Relaxed structures: Fm-3m Au(100) on Pbca PdSe2(001)

4 cells of Au(100) on 1 of PdSe2(001), with [01-1] along [100]; the film is strained by +1.5% and −0.7% in the plane and −0.8% along its normal. The learned potential PET-MAD placed the film on the substrate, for up to three pairs of terminations. DFT then relaxed up to 6 Å on each side of the interface, with the rest of the substrate held and the rest of the film rigid, and the same atoms of each slab alone.

The interface (Au24Pd12Se24), relaxed in r2SCAN+rVV10:
60
Lattice="5.7768 0 0 0 5.9009 0 0 0 48" pbc="T T F"
Se 3.528 2.279 7.414
Se 5.144 5.23 7.415
Pd 2.916 0.036 8.2
Pd 5.754 2.988 8.204
Se 0.643 0.716 8.859
Se 2.252 3.667 8.86
Se 3.531 0.692 11.226
Se 5.135 3.641 11.227
Pd 0 0 11.931
Pd 2.888 2.95 11.931
Se 0.646 2.25 12.652
Se 2.242 5.2 12.652
Se 3.534 2.25 15.081
Se 5.131 5.2 15.081
Pd 2.888 0 15.803
Pd 0 2.95 15.803
Se 0.646 0.701 16.525
Se 2.242 3.651 16.525
Se 3.534 0.701 18.954
Se 5.131 3.651 18.954
Pd 0 0 19.675
Pd 2.888 2.95 19.675
Se 0.646 2.25 20.397
Se 2.242 5.2 20.397
Se 3.534 2.25 22.826
Se 5.131 5.2 22.826
Pd 2.888 0 23.548
Pd 0 2.95 23.548
Se 0.646 0.698 24.265
Se 2.242 3.649 24.265
Se 3.563 0.733 26.582
Se 5.098 3.683 26.583
Pd 2.9 2.938 27.411
Pd 5.761 5.889 27.411
Se 0.633 2.253 28.032
Se 2.252 5.204 28.031
Au 2.903 2.707 30.387
Au 5.721 2.764 30.444
Au 2.937 5.714 30.444
Au 5.755 5.658 30.387
Au 1.434 1.24 32.43
Au 4.329 1.236 32.443
Au 1.446 4.191 32.43
Au 4.328 4.186 32.443
Au 2.881 2.708 34.473
Au 5.77 2.706 34.462
Au 2.885 5.656 34.462
Au 5.774 5.659 34.473
Au 1.439 1.229 36.49
Au 4.327 1.229 36.49
Au 1.439 4.179 36.49
Au 4.327 4.179 36.49
Au 2.879 2.697 38.54
Au 5.767 2.697 38.54
Au 2.879 5.647 38.54
Au 5.767 5.647 38.54
Au 1.437 1.222 40.56
Au 4.325 1.222 40.56
Au 1.437 4.173 40.56
Au 4.325 4.173 40.56

The strained slab of Fm-3m Au(100) alone (Au24), relaxed in r2SCAN+rVV10:
24
Lattice="5.7768 0 0 0 5.9009 0 0 0 24" pbc="T T F"
Au 2.88 2.7 6.963
Au 5.768 2.7 6.963
Au 2.88 5.65 6.963
Au 5.768 5.65 6.963
Au 1.434 1.224 8.961
Au 4.323 1.224 8.961
Au 1.434 4.175 8.961
Au 4.323 4.175 8.961
Au 2.878 2.7 10.995
Au 5.767 2.7 10.995
Au 2.878 5.651 10.995
Au 5.767 5.651 10.995
Au 1.435 1.225 13.019
Au 4.323 1.225 13.019
Au 1.435 4.176 13.019
Au 4.323 4.176 13.019
Au 2.874 2.693 15.07
Au 5.763 2.693 15.07
Au 2.874 5.644 15.07
Au 5.763 5.644 15.07
Au 1.432 1.219 17.09
Au 4.321 1.219 17.09
Au 1.432 4.169 17.09
Au 4.321 4.169 17.09
